Relaxed structures from a DFT study of an adlayer of CN on Ir(211)

They can include metastable forms and reference structures, such as a clean host or a free molecule. Learned potentials proposed many of the starting structures, and made any amorphous part.

A slab (CIr72N), relaxed in rev-vdW-DF2 with the first 36 atoms held:
74
Lattice="10.5678 0 0 -2.1136 10.3543 0 0 0 25" pbc="T T F"
Ir 9.511 0.863 6
Ir 7.397 2.589 6
Ir 5.284 4.314 6
Ir 3.17 6.04 6
Ir 1.057 7.766 6
Ir -1.057 9.492 6
Ir 3.523 0 6.788
Ir 1.409 1.726 6.788
Ir -0.705 3.451 6.788
Ir 7.75 5.177 6.788
Ir 5.636 6.903 6.788
Ir 3.523 8.629 6.788
Ir 5.988 0.863 7.575
Ir 3.875 2.589 7.575
Ir 1.761 4.314 7.575
Ir -0.352 6.04 7.575
Ir 8.102 7.766 7.575
Ir 5.988 9.492 7.575
Ir 0 0 8.363
Ir 8.454 1.726 8.363
Ir 6.341 3.451 8.363
Ir 4.227 5.177 8.363
Ir 2.114 6.903 8.363
Ir 0 8.629 8.363
Ir 2.466 0.863 9.151
Ir 0.352 2.589 9.151
Ir 8.806 4.314 9.151
Ir 6.693 6.04 9.151
Ir 4.579 7.766 9.151
Ir 2.466 9.492 9.151
Ir 7.045 0 9.938
Ir 4.932 1.726 9.938
Ir 2.818 3.451 9.938
Ir 0.705 5.177 9.938
Ir -1.409 6.903 9.938
Ir 7.045 8.629 9.938
Ir 9.493 0.844 10.72
Ir 7.379 2.57 10.719
Ir 5.268 4.294 10.719
Ir 3.155 6.022 10.719
Ir 1.04 7.746 10.716
Ir -1.071 9.465 10.714
Ir 1.386 1.694 11.46
Ir 9.844 3.426 11.454
Ir 7.731 5.154 11.452
Ir 5.614 6.88 11.459
Ir 3.505 8.607 11.459
Ir 1.392 10.329 11.453
Ir 6.004 0.854 12.267
Ir 3.89 2.589 12.261
Ir 1.771 4.319 12.256
Ir -0.351 6.049 12.256
Ir 8.096 7.784 12.284
Ir 5.992 9.498 12.279
Ir 8.456 1.724 13.136
Ir 6.345 3.462 13.148
Ir 4.232 5.176 13.146
Ir 2.118 6.902 13.149
Ir 0.005 8.632 13.145
Ir -2.11 10.35 13.12
Ir 2.457 0.854 13.777
Ir 0.347 2.582 13.776
Ir 8.804 4.288 13.772
Ir 6.693 6.03 13.771
Ir 4.556 7.739 13.779
Ir 2.436 9.469 13.767
Ir 4.868 1.652 14.5
Ir 2.764 3.376 14.5
Ir 0.647 5.109 14.5
Ir 9.129 6.803 14.502
Ir 6.947 0.003 14.575
Ir 7.068 8.518 14.573
C 5.935 9.758 16.048
N 6.818 9.155 16.628

A slab (CIr72N), relaxed in rev-vdW-DF2 with the first 36 atoms held:
74
Lattice="10.5678 0 0 -2.1136 10.3543 0 0 0 25" pbc="T T F"
Ir 9.511 0.863 6
Ir 7.397 2.589 6
Ir 5.284 4.314 6
Ir 3.17 6.04 6
Ir 1.057 7.766 6
Ir -1.057 9.492 6
Ir 3.523 0 6.788
Ir 1.409 1.726 6.788
Ir -0.705 3.451 6.788
Ir 7.75 5.177 6.788
Ir 5.636 6.903 6.788
Ir 3.523 8.629 6.788
Ir 5.988 0.863 7.575
Ir 3.875 2.589 7.575
Ir 1.761 4.314 7.575
Ir -0.352 6.04 7.575
Ir 8.102 7.766 7.575
Ir 5.988 9.492 7.575
Ir 0 0 8.363
Ir 8.454 1.726 8.363
Ir 6.341 3.451 8.363
Ir 4.227 5.177 8.363
Ir 2.114 6.903 8.363
Ir 0 8.629 8.363
Ir 2.466 0.863 9.151
Ir 0.352 2.589 9.151
Ir 8.806 4.314 9.151
Ir 6.693 6.04 9.151
Ir 4.579 7.766 9.151
Ir 2.466 9.492 9.151
Ir 7.045 0 9.938
Ir 4.932 1.726 9.938
Ir 2.818 3.451 9.938
Ir 0.705 5.177 9.938
Ir -1.409 6.903 9.938
Ir 7.045 8.629 9.938
Ir 9.484 0.85 10.689
Ir 7.375 2.577 10.716
Ir 5.272 4.3 10.711
Ir 3.163 6.015 10.716
Ir 1.05 7.736 10.689
Ir -1.067 9.479 10.696
Ir 1.389 1.697 11.471
Ir 9.838 3.43 11.456
Ir 7.73 5.157 11.459
Ir 5.621 6.88 11.458
Ir 3.507 8.599 11.456
Ir 1.385 10.329 11.471
Ir 8.096 7.759 12.236
Ir 5.987 0.879 12.259
Ir 3.868 2.58 12.264
Ir 1.777 4.316 12.259
Ir -0.359 6.057 12.27
Ir 6.006 9.489 12.27
Ir 10.522 0.06 13.11
Ir 8.446 1.727 13.116
Ir 2.117 6.895 13.116
Ir 0.069 8.596 13.111
Ir 6.343 3.456 13.161
Ir 4.232 5.18 13.161
Ir 0.328 2.628 13.79
Ir 8.792 4.304 13.775
Ir 6.676 6.019 13.779
Ir 4.572 7.75 13.774
Ir 2.51 9.475 13.79
Ir 2.429 0.819 13.951
Ir 4.877 1.638 14.504
Ir 2.743 3.381 14.504
Ir 0.642 5.12 14.504
Ir 4.888 10.281 14.504
Ir -1.395 6.87 14.565
Ir 7.009 8.636 14.565
C -0.953 9.616 14.579
N -1.65 8.765 15.345

A slab (C3Ir72N3), relaxed in rev-vdW-DF2 with the first 36 atoms held:
78
Lattice="10.5678 0 0 -2.1136 10.3543 0 0 0 25" pbc="T T F"
Ir 9.511 0.863 6
Ir 7.397 2.589 6
Ir 5.284 4.314 6
Ir 3.17 6.04 6
Ir 1.057 7.766 6
Ir -1.057 9.492 6
Ir 3.523 0 6.788
Ir 1.409 1.726 6.788
Ir -0.705 3.451 6.788
Ir 7.75 5.177 6.788
Ir 5.636 6.903 6.788
Ir 3.523 8.629 6.788
Ir 5.988 0.863 7.575
Ir 3.875 2.589 7.575
Ir 1.761 4.314 7.575
Ir -0.352 6.04 7.575
Ir 8.102 7.766 7.575
Ir 5.988 9.492 7.575
Ir 0 0 8.363
Ir 8.454 1.726 8.363
Ir 6.341 3.451 8.363
Ir 4.227 5.177 8.363
Ir 2.114 6.903 8.363
Ir 0 8.629 8.363
Ir 2.466 0.863 9.151
Ir 0.352 2.589 9.151
Ir 8.806 4.314 9.151
Ir 6.693 6.04 9.151
Ir 4.579 7.766 9.151
Ir 2.466 9.492 9.151
Ir 7.045 0 9.938
Ir 4.932 1.726 9.938
Ir 2.818 3.451 9.938
Ir 0.705 5.177 9.938
Ir -1.409 6.903 9.938
Ir 7.045 8.629 9.938
Ir 9.492 0.842 10.717
Ir 7.381 2.565 10.713
Ir 5.265 4.293 10.717
Ir 3.154 6.017 10.713
Ir 1.038 7.745 10.717
Ir -1.073 9.468 10.713
Ir 1.395 1.705 11.463
Ir 9.851 3.433 11.459
Ir 7.736 5.156 11.463
Ir 5.624 6.884 11.459
Ir 3.509 8.608 11.463
Ir 1.397 10.336 11.459
Ir 6.002 0.871 12.299
Ir 3.889 2.594 12.286
Ir 1.775 4.322 12.299
Ir -0.339 6.046 12.286
Ir 8.116 7.774 12.299
Ir 6.002 9.497 12.286
Ir 0.016 0.01 13.122
Ir 8.471 1.731 13.132
Ir 6.357 3.462 13.122
Ir 4.244 5.183 13.132
Ir 2.13 6.913 13.122
Ir 0.017 8.634 13.132
Ir 2.455 0.831 13.777
Ir 0.34 2.579 13.764
Ir 8.796 4.282 13.777
Ir 6.681 6.031 13.764
Ir 4.569 7.734 13.777
Ir 2.454 9.482 13.764
Ir 4.952 1.625 14.57
Ir 2.766 3.419 14.57
Ir 0.724 5.076 14.57
Ir 9.107 6.87 14.57
Ir 7.065 8.527 14.57
Ir 4.88 10.322 14.57
C 3.844 2.842 16.072
C -0.383 6.293 16.072
C 5.958 9.745 16.072
N 4.731 2.242 16.645
N 0.504 5.693 16.645
N 6.845 9.146 16.645

A slab (C3Ir72N3), relaxed in rev-vdW-DF2 with the first 36 atoms held:
78
Lattice="10.5678 0 0 -2.1136 10.3543 0 0 0 25" pbc="T T F"
Ir 9.511 0.863 6
Ir 7.397 2.589 6
Ir 5.284 4.314 6
Ir 3.17 6.04 6
Ir 1.057 7.766 6
Ir -1.057 9.492 6
Ir 3.523 0 6.788
Ir 1.409 1.726 6.788
Ir -0.705 3.451 6.788
Ir 7.75 5.177 6.788
Ir 5.636 6.903 6.788
Ir 3.523 8.629 6.788
Ir 5.988 0.863 7.575
Ir 3.875 2.589 7.575
Ir 1.761 4.314 7.575
Ir -0.352 6.04 7.575
Ir 8.102 7.766 7.575
Ir 5.988 9.492 7.575
Ir 0 0 8.363
Ir 8.454 1.726 8.363
Ir 6.341 3.451 8.363
Ir 4.227 5.177 8.363
Ir 2.114 6.903 8.363
Ir 0 8.629 8.363
Ir 2.466 0.863 9.151
Ir 0.352 2.589 9.151
Ir 8.806 4.314 9.151
Ir 6.693 6.04 9.151
Ir 4.579 7.766 9.151
Ir 2.466 9.492 9.151
Ir 7.045 0 9.938
Ir 4.932 1.726 9.938
Ir 2.818 3.451 9.938
Ir 0.705 5.177 9.938
Ir -1.409 6.903 9.938
Ir 7.045 8.629 9.938
Ir 9.495 0.856 10.692
Ir 7.374 2.578 10.687
Ir 5.269 4.293 10.716
Ir 3.16 6.015 10.681
Ir 1.053 7.749 10.69
Ir -1.078 9.466 10.667
Ir 1.388 1.709 11.475
Ir 9.849 3.434 11.476
Ir 7.733 5.163 11.459
Ir 5.617 6.881 11.465
Ir 3.504 8.614 11.48
Ir 1.397 10.334 11.477
Ir -0.341 6.029 12.239
Ir 5.97 9.503 12.24
Ir 5.982 0.857 12.291
Ir 3.881 2.594 12.283
Ir 1.757 4.307 12.309
Ir 8.104 7.773 12.281
Ir 8.423 1.795 13.116
Ir 6.343 3.457 13.11
Ir 4.223 5.184 13.097
Ir 2.178 6.881 13.11
Ir -0.029 8.676 13.085
Ir -2.068 10.34 13.084
Ir 2.479 0.879 13.809
Ir 8.766 4.358 13.789
Ir 6.685 6.033 13.781
Ir 4.623 7.744 13.792
Ir 0.319 2.555 13.931
Ir 2.435 9.431 13.932
C 9.616 1.003 14.596
Ir 4.949 1.638 14.589
Ir 2.715 3.446 14.588
Ir 0.668 5.166 14.561
Ir 9.118 6.924 14.573
C 1.167 7.897 14.598
Ir 7.063 8.601 14.57
Ir 4.907 10.342 14.56
N 8.932 0.143 15.355
N 0.459 7.061 15.361
C 4.195 2.657 16.049
N 3.45 3.43 16.624

A slab (C3Ir72N3), relaxed in rev-vdW-DF2 with the first 36 atoms held:
78
Lattice="10.5678 0 0 -2.1136 10.3543 0 0 0 25" pbc="T T F"
Ir 9.511 0.863 6
Ir 7.397 2.589 6
Ir 5.284 4.314 6
Ir 3.17 6.04 6
Ir 1.057 7.766 6
Ir -1.057 9.492 6
Ir 3.523 0 6.788
Ir 1.409 1.726 6.788
Ir -0.705 3.451 6.788
Ir 7.75 5.177 6.788
Ir 5.636 6.903 6.788
Ir 3.523 8.629 6.788
Ir 5.988 0.863 7.575
Ir 3.875 2.589 7.575
Ir 1.761 4.314 7.575
Ir -0.352 6.04 7.575
Ir 8.102 7.766 7.575
Ir 5.988 9.492 7.575
Ir 0 0 8.363
Ir 8.454 1.726 8.363
Ir 6.341 3.451 8.363
Ir 4.227 5.177 8.363
Ir 2.114 6.903 8.363
Ir 0 8.629 8.363
Ir 2.466 0.863 9.151
Ir 0.352 2.589 9.151
Ir 8.806 4.314 9.151
Ir 6.693 6.04 9.151
Ir 4.579 7.766 9.151
Ir 2.466 9.492 9.151
Ir 7.045 0 9.938
Ir 4.932 1.726 9.938
Ir 2.818 3.451 9.938
Ir 0.705 5.177 9.938
Ir -1.409 6.903 9.938
Ir 7.045 8.629 9.938
Ir 9.492 0.843 10.719
Ir 7.382 2.57 10.718
Ir 5.268 4.291 10.716
Ir 3.15 6.015 10.709
Ir 1.037 7.745 10.714
Ir -1.073 9.468 10.713
Ir 1.395 1.702 11.463
Ir 9.849 3.435 11.458
Ir 7.737 5.163 11.458
Ir 5.617 6.881 11.464
Ir 3.506 8.608 11.464
Ir 1.4 10.337 11.459
Ir 5.996 0.866 12.278
Ir 3.893 2.591 12.285
Ir 1.778 4.327 12.319
Ir -0.346 6.052 12.283
Ir 8.109 7.778 12.299
Ir 5.996 9.505 12.288
Ir 0.009 0.015 13.12
Ir 8.473 1.734 13.134
Ir 6.353 3.467 13.135
Ir 4.239 5.186 13.117
Ir 2.127 6.911 13.117
Ir 0.011 8.641 13.131
Ir 2.456 0.832 13.778
Ir 0.358 2.595 13.768
Ir 8.785 4.287 13.775
Ir 6.68 6.032 13.764
Ir 4.562 7.746 13.781
Ir 2.443 9.462 13.76
Ir 4.947 1.64 14.572
Ir 2.748 3.421 14.571
Ir 0.698 5.097 14.57
Ir 9.098 6.879 14.57
Ir 7.055 8.533 14.57
Ir 4.854 10.343 14.572
C 4.168 2.598 16.066
C -0.402 6.3 16.078
C 5.959 9.775 16.06
N 3.401 3.35 16.633
N 0.484 5.692 16.645
N 6.85 9.182 16.634

A slab (C3Ir72N3), relaxed in rev-vdW-DF2 with the first 36 atoms held:
78
Lattice="10.5678 0 0 -2.1136 10.3543 0 0 0 25" pbc="T T F"
Ir 9.511 0.863 6
Ir 7.397 2.589 6
Ir 5.284 4.314 6
Ir 3.17 6.04 6
Ir 1.057 7.766 6
Ir -1.057 9.492 6
Ir 3.523 0 6.788
Ir 1.409 1.726 6.788
Ir -0.705 3.451 6.788
Ir 7.75 5.177 6.788
Ir 5.636 6.903 6.788
Ir 3.523 8.629 6.788
Ir 5.988 0.863 7.575
Ir 3.875 2.589 7.575
Ir 1.761 4.314 7.575
Ir -0.352 6.04 7.575
Ir 8.102 7.766 7.575
Ir 5.988 9.492 7.575
Ir 0 0 8.363
Ir 8.454 1.726 8.363
Ir 6.341 3.451 8.363
Ir 4.227 5.177 8.363
Ir 2.114 6.903 8.363
Ir 0 8.629 8.363
Ir 2.466 0.863 9.151
Ir 0.352 2.589 9.151
Ir 8.806 4.314 9.151
Ir 6.693 6.04 9.151
Ir 4.579 7.766 9.151
Ir 2.466 9.492 9.151
Ir 7.045 0 9.938
Ir 4.932 1.726 9.938
Ir 2.818 3.451 9.938
Ir 0.705 5.177 9.938
Ir -1.409 6.903 9.938
Ir 7.045 8.629 9.938
Ir 9.504 0.836 10.716
Ir 7.384 2.559 10.683
Ir 5.273 4.3 10.691
Ir 3.144 6.021 10.682
Ir 1.032 7.753 10.716
Ir -1.069 9.476 10.71
Ir 1.398 1.709 11.458
Ir 9.846 3.427 11.464
Ir 7.732 5.163 11.48
Ir 5.626 6.883 11.479
Ir 3.502 8.606 11.464
Ir 1.395 10.34 11.458
Ir 3.876 2.59 12.243
Ir 6.003 0.871 12.3
Ir 1.767 4.331 12.3
Ir -0.361 6.065 12.285
Ir 8.099 7.762 12.278
Ir 6.015 9.488 12.286
Ir 0.013 0.017 13.14
Ir 8.459 1.722 13.091
Ir 6.412 3.425 13.106
Ir 4.187 5.242 13.106
Ir 2.109 6.906 13.091
Ir 0.013 8.644 13.14
Ir 2.451 0.845 13.774
Ir 0.358 2.587 13.771
Ir 8.843 4.283 13.795
Ir 4.542 7.796 13.795
Ir 2.462 9.497 13.771
Ir 6.645 5.981 13.914
Ir 6.94 0.003 14.58
Ir 4.919 1.713 14.567
Ir 2.809 3.437 14.568
C 5.394 4.449 14.586
Ir 0.729 5.075 14.58
Ir 9.074 6.88 14.574
Ir 7.04 8.54 14.574
N 4.702 3.602 15.353
C -0.356 6.339 16.047
C 6.282 9.547 16.047
N 0.543 5.767 16.632
N 5.543 10.316 16.632

A slab (C5Ir72N5), relaxed in rev-vdW-DF2 with the first 36 atoms held:
82
Lattice="10.5678 0 0 -2.1136 10.3543 0 0 0 25" pbc="T T F"
Ir 9.511 0.863 6
Ir 7.397 2.589 6
Ir 5.284 4.314 6
Ir 3.17 6.04 6
Ir 1.057 7.766 6
Ir -1.057 9.492 6
Ir 3.523 0 6.788
Ir 1.409 1.726 6.788
Ir -0.705 3.451 6.788
Ir 7.75 5.177 6.788
Ir 5.636 6.903 6.788
Ir 3.523 8.629 6.788
Ir 5.988 0.863 7.575
Ir 3.875 2.589 7.575
Ir 1.761 4.314 7.575
Ir -0.352 6.04 7.575
Ir 8.102 7.766 7.575
Ir 5.988 9.492 7.575
Ir 0 0 8.363
Ir 8.454 1.726 8.363
Ir 6.341 3.451 8.363
Ir 4.227 5.177 8.363
Ir 2.114 6.903 8.363
Ir 0 8.629 8.363
Ir 2.466 0.863 9.151
Ir 0.352 2.589 9.151
Ir 8.806 4.314 9.151
Ir 6.693 6.04 9.151
Ir 4.579 7.766 9.151
Ir 2.466 9.492 9.151
Ir 7.045 0 9.938
Ir 4.932 1.726 9.938
Ir 2.818 3.451 9.938
Ir 0.705 5.177 9.938
Ir -1.409 6.903 9.938
Ir 7.045 8.629 9.938
Ir 9.49 0.837 10.674
Ir 7.379 2.575 10.693
Ir 5.267 4.307 10.684
Ir 3.152 6.016 10.707
Ir 1.054 7.746 10.682
Ir -1.067 9.469 10.691
Ir 1.402 1.699 11.468
Ir 9.842 3.439 11.467
Ir 7.74 5.169 11.476
Ir 5.625 6.888 11.467
Ir 3.511 8.614 11.466
Ir 1.406 10.34 11.478
Ir 5.978 0.863 12.298
Ir 3.878 2.576 12.296
Ir 1.778 4.331 12.314
Ir -0.359 6.037 12.296
Ir 8.109 7.754 12.313
Ir 5.994 9.504 12.283
Ir 10.538 0.045 13.078
Ir 8.51 1.703 13.078
Ir 6.305 3.505 13.102
Ir 4.239 5.187 13.098
Ir 2.125 6.912 13.098
Ir 0.069 8.601 13.098
Ir 0.381 2.619 13.78
Ir 6.658 6.057 13.788
Ir 4.576 7.754 13.76
Ir 2.496 9.457 13.789
Ir 2.448 0.802 13.896
Ir 8.756 4.279 13.896
C 7.535 2.757 14.611
Ir 2.735 3.428 14.574
Ir 0.705 5.082 14.574
Ir 7.059 8.591 14.616
C -0.915 9.659 14.605
Ir 4.921 10.342 14.643
Ir 4.961 1.703 14.651
Ir -1.413 6.917 14.655
N 6.923 1.962 15.447
N -1.581 8.893 15.431
C 4.01 2.56 16.131
C -0.387 6.162 16.136
C 5.659 9.398 16.192
N 3.249 3.295 16.715
N 0.487 5.563 16.718
N 6.295 8.619 16.843

A slab (C5Ir72N5), relaxed in rev-vdW-DF2 with the first 36 atoms held:
82
Lattice="10.5678 0 0 -2.1136 10.3543 0 0 0 25" pbc="T T F"
Ir 9.511 0.863 6
Ir 7.397 2.589 6
Ir 5.284 4.314 6
Ir 3.17 6.04 6
Ir 1.057 7.766 6
Ir -1.057 9.492 6
Ir 3.523 0 6.788
Ir 1.409 1.726 6.788
Ir -0.705 3.451 6.788
Ir 7.75 5.177 6.788
Ir 5.636 6.903 6.788
Ir 3.523 8.629 6.788
Ir 5.988 0.863 7.575
Ir 3.875 2.589 7.575
Ir 1.761 4.314 7.575
Ir -0.352 6.04 7.575
Ir 8.102 7.766 7.575
Ir 5.988 9.492 7.575
Ir 0 0 8.363
Ir 8.454 1.726 8.363
Ir 6.341 3.451 8.363
Ir 4.227 5.177 8.363
Ir 2.114 6.903 8.363
Ir 0 8.629 8.363
Ir 2.466 0.863 9.151
Ir 0.352 2.589 9.151
Ir 8.806 4.314 9.151
Ir 6.693 6.04 9.151
Ir 4.579 7.766 9.151
Ir 2.466 9.492 9.151
Ir 7.045 0 9.938
Ir 4.932 1.726 9.938
Ir 2.818 3.451 9.938
Ir 0.705 5.177 9.938
Ir -1.409 6.903 9.938
Ir 7.045 8.629 9.938
Ir 9.488 0.841 10.707
Ir 7.39 2.577 10.691
Ir 5.272 4.295 10.699
Ir 3.154 6.016 10.677
Ir 1.035 7.751 10.688
Ir -1.082 9.479 10.689
Ir 1.387 1.707 11.471
Ir 9.853 3.446 11.47
Ir 7.734 5.17 11.488
Ir 5.63 6.878 11.468
Ir 3.5 8.614 11.466
Ir 1.392 10.345 11.478
Ir 5.981 0.859 12.288
Ir 3.878 2.588 12.3
Ir 1.765 4.324 12.282
Ir -0.365 6.045 12.315
Ir 8.093 7.745 12.309
Ir 6.001 9.516 12.312
Ir 4.221 5.21 13.015
Ir 0.006 0.012 13.103
Ir 8.472 1.743 13.105
Ir 6.382 3.424 13.059
Ir 2.164 6.888 13.084
Ir -0.042 8.683 13.093
Ir 2.43 0.909 13.791
Ir 0.353 2.586 13.764
Ir 8.801 4.284 13.784
Ir 4.61 7.805 13.765
Ir 6.658 5.989 13.89
Ir 2.411 9.455 13.907
Ir 4.877 1.681 14.569
Ir 0.652 5.177 14.612
C 1.197 7.93 14.607
Ir 6.963 8.634 14.583
Ir 4.922 10.279 14.567
Ir 2.933 3.48 14.684
Ir -1.383 6.897 14.664
C 4.487 4.659 15.163
N 0.577 7.133 15.44
N 5.492 5.241 15.522
C 5.995 1.17 16.074
C 8.22 7.739 16.134
C 1.761 3.945 16.177
N 6.914 0.618 16.641
N 7.442 8.462 16.716
N 0.841 4.404 16.794

A slab (C5Ir72N5), relaxed in rev-vdW-DF2 with the first 36 atoms held:
82
Lattice="10.5678 0 0 -2.1136 10.3543 0 0 0 25" pbc="T T F"
Ir 9.511 0.863 6
Ir 7.397 2.589 6
Ir 5.284 4.314 6
Ir 3.17 6.04 6
Ir 1.057 7.766 6
Ir -1.057 9.492 6
Ir 3.523 0 6.788
Ir 1.409 1.726 6.788
Ir -0.705 3.451 6.788
Ir 7.75 5.177 6.788
Ir 5.636 6.903 6.788
Ir 3.523 8.629 6.788
Ir 5.988 0.863 7.575
Ir 3.875 2.589 7.575
Ir 1.761 4.314 7.575
Ir -0.352 6.04 7.575
Ir 8.102 7.766 7.575
Ir 5.988 9.492 7.575
Ir 0 0 8.363
Ir 8.454 1.726 8.363
Ir 6.341 3.451 8.363
Ir 4.227 5.177 8.363
Ir 2.114 6.903 8.363
Ir 0 8.629 8.363
Ir 2.466 0.863 9.151
Ir 0.352 2.589 9.151
Ir 8.806 4.314 9.151
Ir 6.693 6.04 9.151
Ir 4.579 7.766 9.151
Ir 2.466 9.492 9.151
Ir 7.045 0 9.938
Ir 4.932 1.726 9.938
Ir 2.818 3.451 9.938
Ir 0.705 5.177 9.938
Ir -1.409 6.903 9.938
Ir 7.045 8.629 9.938
Ir 9.491 0.848 10.69
Ir 7.38 2.581 10.684
Ir 5.27 4.29 10.709
Ir 3.168 6.019 10.682
Ir 1.048 7.743 10.69
Ir -1.077 9.466 10.671
Ir 1.391 1.711 11.47
Ir 9.857 3.441 11.477
Ir 7.745 5.165 11.463
Ir 5.628 6.886 11.465
Ir 3.518 8.613 11.477
Ir 1.404 10.329 11.468
Ir 5.99 0.856 12.297
Ir 3.89 2.602 12.298
Ir 1.762 4.303 12.301
Ir -0.34 6.024 12.314
Ir 8.111 7.774 12.283
Ir 5.984 9.493 12.313
Ir 8.423 1.779 13.099
Ir 6.359 3.459 13.108
Ir 4.243 5.181 13.1
Ir 2.187 6.868 13.093
Ir -0.029 8.668 13.076
Ir -2.057 10.329 13.071
Ir 2.486 0.882 13.779
Ir 8.776 4.33 13.787
Ir 6.692 6.024 13.76
Ir 4.615 7.732 13.79
Ir 0.312 2.548 13.898
Ir 2.451 9.427 13.891
C 9.647 1.033 14.609
Ir 4.881 1.673 14.572
Ir 2.849 3.336 14.577
Ir -1.386 6.856 14.617
C 1.202 7.93 14.599
Ir 4.957 10.31 14.621
Ir 0.715 5.184 14.656
Ir 7.052 8.613 14.65
N 9.021 0.234 15.43
N 0.544 7.16 15.428
C 1.752 4.431 16.131
C 5.711 0.947 16.175
C 7.783 7.666 16.196
N 2.624 3.836 16.72
N 6.408 0.22 16.83
N 8.423 6.88 16.837

A slab (C6Ir72N6), relaxed in rev-vdW-DF2 with the first 36 atoms held:
84
Lattice="10.5678 0 0 -2.1136 10.3543 0 0 0 25" pbc="T T F"
Ir 9.511 0.863 6
Ir 7.397 2.589 6
Ir 5.284 4.314 6
Ir 3.17 6.04 6
Ir 1.057 7.766 6
Ir -1.057 9.492 6
Ir 3.523 0 6.788
Ir 1.409 1.726 6.788
Ir -0.705 3.451 6.788
Ir 7.75 5.177 6.788
Ir 5.636 6.903 6.788
Ir 3.523 8.629 6.788
Ir 5.988 0.863 7.575
Ir 3.875 2.589 7.575
Ir 1.761 4.314 7.575
Ir -0.352 6.04 7.575
Ir 8.102 7.766 7.575
Ir 5.988 9.492 7.575
Ir 0 0 8.363
Ir 8.454 1.726 8.363
Ir 6.341 3.451 8.363
Ir 4.227 5.177 8.363
Ir 2.114 6.903 8.363
Ir 0 8.629 8.363
Ir 2.466 0.863 9.151
Ir 0.352 2.589 9.151
Ir 8.806 4.314 9.151
Ir 6.693 6.04 9.151
Ir 4.579 7.766 9.151
Ir 2.466 9.492 9.151
Ir 7.045 0 9.938
Ir 4.932 1.726 9.938
Ir 2.818 3.451 9.938
Ir 0.705 5.177 9.938
Ir -1.409 6.903 9.938
Ir 7.045 8.629 9.938
Ir 9.498 0.844 10.688
Ir 7.387 2.574 10.665
Ir 5.271 4.295 10.688
Ir 3.16 6.025 10.665
Ir 1.044 7.747 10.688
Ir -1.067 9.476 10.665
Ir 1.4 1.714 11.477
Ir 9.858 3.435 11.475
Ir 7.741 5.166 11.477
Ir 5.631 6.886 11.475
Ir 3.514 8.617 11.477
Ir 1.404 10.338 11.475
Ir 5.984 0.852 12.298
Ir 3.877 2.583 12.312
Ir 1.757 4.303 12.298
Ir -0.35 6.034 12.313
Ir 8.097 7.754 12.299
Ir 5.991 9.485 12.312
Ir 8.429 1.763 13.075
Ir 6.401 3.424 13.071
Ir 4.202 5.215 13.074
Ir 2.174 6.875 13.071
Ir -0.026 8.666 13.074
Ir -2.053 10.327 13.072
Ir 2.483 0.867 13.796
Ir 8.823 4.319 13.796
Ir 4.596 7.77 13.796
Ir 0.33 2.539 13.886
Ir 6.67 5.99 13.886
Ir 2.442 9.442 13.887
C 9.657 1.033 14.605
Ir 2.849 3.401 14.62
C 5.43 4.485 14.606
Ir -1.378 6.853 14.621
C 1.204 7.937 14.606
Ir 4.963 10.304 14.62
Ir 4.939 1.713 14.65
Ir 0.712 5.165 14.65
Ir 7.053 8.616 14.651
N 9.015 0.245 15.426
N 4.789 3.697 15.427
N 0.562 7.15 15.427
C 5.704 0.804 16.207
C 1.477 4.255 16.207
C 7.817 7.706 16.207
N 6.362 0.053 16.867
N 2.134 3.503 16.866
N 8.474 6.954 16.867

A slab (C6Ir72N6), relaxed in rev-vdW-DF2 with the first 36 atoms held:
84
Lattice="10.5678 0 0 -2.1136 10.3543 0 0 0 25" pbc="T T F"
Ir 9.511 0.863 6
Ir 7.397 2.589 6
Ir 5.284 4.314 6
Ir 3.17 6.04 6
Ir 1.057 7.766 6
Ir -1.057 9.492 6
Ir 3.523 0 6.788
Ir 1.409 1.726 6.788
Ir -0.705 3.451 6.788
Ir 7.75 5.177 6.788
Ir 5.636 6.903 6.788
Ir 3.523 8.629 6.788
Ir 5.988 0.863 7.575
Ir 3.875 2.589 7.575
Ir 1.761 4.314 7.575
Ir -0.352 6.04 7.575
Ir 8.102 7.766 7.575
Ir 5.988 9.492 7.575
Ir 0 0 8.363
Ir 8.454 1.726 8.363
Ir 6.341 3.451 8.363
Ir 4.227 5.177 8.363
Ir 2.114 6.903 8.363
Ir 0 8.629 8.363
Ir 2.466 0.863 9.151
Ir 0.352 2.589 9.151
Ir 8.806 4.314 9.151
Ir 6.693 6.04 9.151
Ir 4.579 7.766 9.151
Ir 2.466 9.492 9.151
Ir 7.045 0 9.938
Ir 4.932 1.726 9.938
Ir 2.818 3.451 9.938
Ir 0.705 5.177 9.938
Ir -1.409 6.903 9.938
Ir 7.045 8.629 9.938
Ir 9.497 0.842 10.682
Ir 7.388 2.578 10.669
Ir 5.272 4.29 10.694
Ir 3.168 6.024 10.668
Ir 1.045 7.742 10.69
Ir -1.071 9.468 10.671
Ir 1.399 1.709 11.477
Ir 9.857 3.437 11.474
Ir 7.738 5.166 11.476
Ir 5.635 6.875 11.488
Ir 3.522 8.617 11.479
Ir 1.404 10.329 11.476
Ir 5.989 0.843 12.294
Ir 3.884 2.591 12.317
Ir 1.751 4.309 12.298
Ir -0.344 6.031 12.311
Ir 8.092 7.747 12.308
Ir 5.992 9.485 12.313
Ir 6.386 3.446 13.008
Ir 4.198 5.196 13.031
Ir 8.443 1.76 13.086
Ir 2.179 6.878 13.086
Ir -0.029 8.676 13.08
Ir -2.064 10.325 13.066
Ir 2.507 0.883 13.796
Ir 8.819 4.321 13.777
Ir 4.603 7.744 13.796
Ir 0.323 2.535 13.902
Ir 6.674 5.989 13.878
Ir 2.445 9.455 13.876
C 9.646 1.03 14.613
Ir 2.802 3.362 14.578
Ir -1.377 6.865 14.625
C 1.207 7.94 14.595
Ir 4.961 10.296 14.615
Ir 4.961 1.814 14.677
Ir 0.714 5.19 14.657
Ir 7.05 8.62 14.658
C 5.779 3.587 15.152
N 9.014 0.241 15.443
N 0.556 7.161 15.423
N 6.139 4.694 15.503
C 5.664 0.796 16.195
C 1.691 4.412 16.159
C 7.821 7.711 16.207
N 2.542 3.786 16.744
N 6.32 0.017 16.825
N 8.489 6.959 16.858
